Relaxed surfaces of AgTe3 (Im-3m)

Miller indices refer to the conventional cell with roughly a = 6.1 Å. A slab's termination, or an adsorbate's site, needn't be the most stable one. Unless it was free, the lattice is the bulk crystal's, which may come from another functional.

A (100) slab (5 Ag and 15 Te atoms), relaxed in r2SCAN+rVV10:
20
Lattice="6.0744 0 0 0 6.0744 0 0 0 26.5488" pbc="T T F"
Te 0 0 7.069
Te 3.037 0 7.228
Te 0 3.037 7.228
Ag 3.037 3.037 7.412
Te 3.037 0 10.119
Te 0 3.037 10.119
Ag 0 0 10.257
Te 3.037 3.037 10.292
Te 0 0 13.274
Te 3.037 0 13.274
Te 0 3.037 13.274
Ag 3.037 3.037 13.274
Ag 0 0 16.292
Te 3.037 3.037 16.256
Te 3.037 0 16.429
Te 0 3.037 16.429
Ag 3.037 3.037 19.137
Te 3.037 0 19.321
Te 0 3.037 19.321
Te 0 0 19.48

A (211) slab (12 Ag and 36 Te atoms), relaxed in r2SCAN+rVV10 with the first 20 atoms held:
48
Lattice="8.5905 0 0 0 10.5211 0 0 0 29.2791" pbc="T T F"
Te 2.148 1.754 12.16
Te 6.443 1.754 12.16
Te 2.148 7.014 12.16
Te 6.443 7.014 12.16
Ag 0 3.507 13.4
Te 4.295 3.507 13.4
Ag 0 8.768 13.4
Te 4.295 8.768 13.4
Te 2.148 0 14.64
Te 6.443 0 14.64
Te 2.148 5.261 14.64
Te 6.443 5.261 14.64
Te 0 1.754 15.879
Ag 4.295 1.754 15.879
Te 0 7.014 15.879
Ag 4.295 7.014 15.879
Te 2.148 3.507 17.119
Te 6.443 3.507 17.119
Te 2.148 8.768 17.119
Te 6.443 8.768 17.119
Te 6.684 0.213 7.455
Te 1.907 5.474 7.455
Te 4.489 1.728 8.465
Te 4.102 6.988 8.465
Ag 8.347 1.956 8.929
Ag 0.243 7.216 8.929
Te 6.155 3.869 9.219
Te 2.435 9.13 9.219
Te 1.99 3.518 9.525
Te 6.6 8.779 9.525
Ag 4.264 0.063 10.959
Ag 4.327 5.324 10.959
Te 0.04 0.013 11.09
Te 8.551 5.274 11.09
Te 4.256 5.247 18.189
Te 4.335 10.508 18.189
Ag 0.032 5.197 18.321
Ag 8.559 10.458 18.321
Te 2.305 1.742 19.754
Te 6.286 7.003 19.754
Te 6.731 1.391 20.06
Te 1.86 6.652 20.06
Ag 4.538 3.305 20.35
Ag 4.052 8.565 20.35
Te 8.397 3.533 20.814
Te 0.194 8.794 20.814
Te 6.202 5.047 21.824
Te 2.388 10.308 21.824

A (310) slab (14 Ag and 42 Te atoms), relaxed in r2SCAN+rVV10 with the first 20 atoms held:
56
Lattice="10.0732 0 0 3.663 11.5834 0 0 0 27.8462" pbc="T T F"
Te 6.41 1.158 12.002
Ag 7.326 4.054 12.002
Te 8.242 6.95 12.002
Ag 9.157 9.846 12.002
Te 9.157 0.29 12.963
Te 10.073 3.185 12.963
Te 10.989 6.081 12.963
Te 11.905 8.977 12.963
Ag 2.747 2.317 13.923
Te 3.663 5.213 13.923
Ag 4.579 8.108 13.923
Te 5.494 11.004 13.923
Te 5.494 1.448 14.884
Te 6.41 4.344 14.884
Te 7.326 7.24 14.884
Te 8.242 10.135 14.884
Ag 8.242 0.579 15.844
Te 9.157 3.475 15.844
Ag 10.073 6.371 15.844
Te 10.989 9.267 15.844
Te 1.923 2.316 7.34
Te 4.502 11.343 7.51
Te 5.397 4.879 8.184
Te 7.051 10.204 8.166
Ag 4.52 1.889 8.42
Ag 6.483 7.482 8.546
Te 7.11 0.924 9.034
Te 8.117 3.827 9.058
Te 9.203 6.661 9.215
Te 10.028 9.578 9.229
Te 2.765 8.617 9.68
Te 10.901 2.996 9.903
Ag 11.859 5.832 10.151
Ag 13.518 11.519 10.185
Te 4.492 4.957 10.865
Te 6.417 10.683 11.027
Te 3.669 2.004 11.193
Te 5.265 7.871 11.155
Te 3.71 8.394 16.703
Te 2.191 2.444 16.757
Te 2.804 5.435 16.842
Te 4.433 11.335 16.873
Ag 5.502 4.575 17.654
Ag 7.575 10.403 17.752
Te 6.377 7.799 17.958
Te 4.224 1.496 18.592
Te 8.111 3.792 18.564
Te 9.328 6.601 18.615
Te 7.256 0.841 18.698
Te 10.205 9.444 18.944
Ag 10.823 2.913 19.256
Ag 2.749 8.63 19.48
Te 9.998 0.226 19.554
Te 1.829 5.474 19.641
Te 4.728 4.92 20.392
Te 5.189 7.636 20.533

A (321) slab (14 Ag and 42 Te atoms), relaxed in r2SCAN+rVV10 with the first 20 atoms held:
56
Lattice="10.5211 0 0 -1.7535 13.1222 0 0 0 25.7641" pbc="T T F"
Te 1.754 5.155 11.259
Te 7.014 5.155 11.259
Te 3.507 11.716 11.259
Te 8.768 11.716 11.259
Ag 0 2.812 12.07
Ag 5.261 2.812 12.07
Te 1.754 9.373 12.07
Te 7.014 9.373 12.07
Te 3.507 0.469 12.882
Te 8.768 0.469 12.882
Te 0 7.03 12.882
Te 5.261 7.03 12.882
Te 3.507 4.686 13.694
Te 8.768 4.686 13.694
Ag 0 11.248 13.694
Ag 5.261 11.248 13.694
Te 1.754 2.343 14.506
Te 7.014 2.343 14.506
Te 3.507 8.904 14.506
Te 8.768 8.904 14.506
Te 8.857 10.339 7.196
Te 7.186 8.172 8.032
Te 5.138 1.248 8.095
Te -0.055 1.331 8.069
Ag 6.69 3.56 8.095
Te 2.013 8.1 8.165
Te 0.245 5.904 8.691
Te 5.281 5.778 8.914
Ag 7.153 12.21 8.926
Ag 1.696 12.291 9.149
Te 0.18 9.972 9.281
Te 9.077 3.359 9.375
Te 5.43 9.907 9.432
Te 3.524 3.241 9.548
Te 1.665 1.07 10.343
Ag 8.829 7.306 10.327
Te 6.929 0.867 10.371
Ag 3.558 7.618 10.537
Ag 1.822 6.588 15.321
Ag 7.065 6.491 15.41
Te -1.68 13.002 15.39
Te 5.279 0.008 15.485
Te 1.74 10.857 16.262
Te 6.801 10.824 16.364
Te -0.16 3.965 16.573
Ag 8.705 1.715 16.71
Ag 3.568 2.047 16.708
Te 5.56 4.157 16.764
Te 5.267 8.296 16.763
Ag -1.208 9.97 17.347
Te 0.354 7.771 17.625
Te -0.01 12.558 17.669
Te 3.488 5.8 17.766
Te 8.782 5.971 17.79
Te 5.298 12.821 17.752
Te 1.845 3.597 18.515
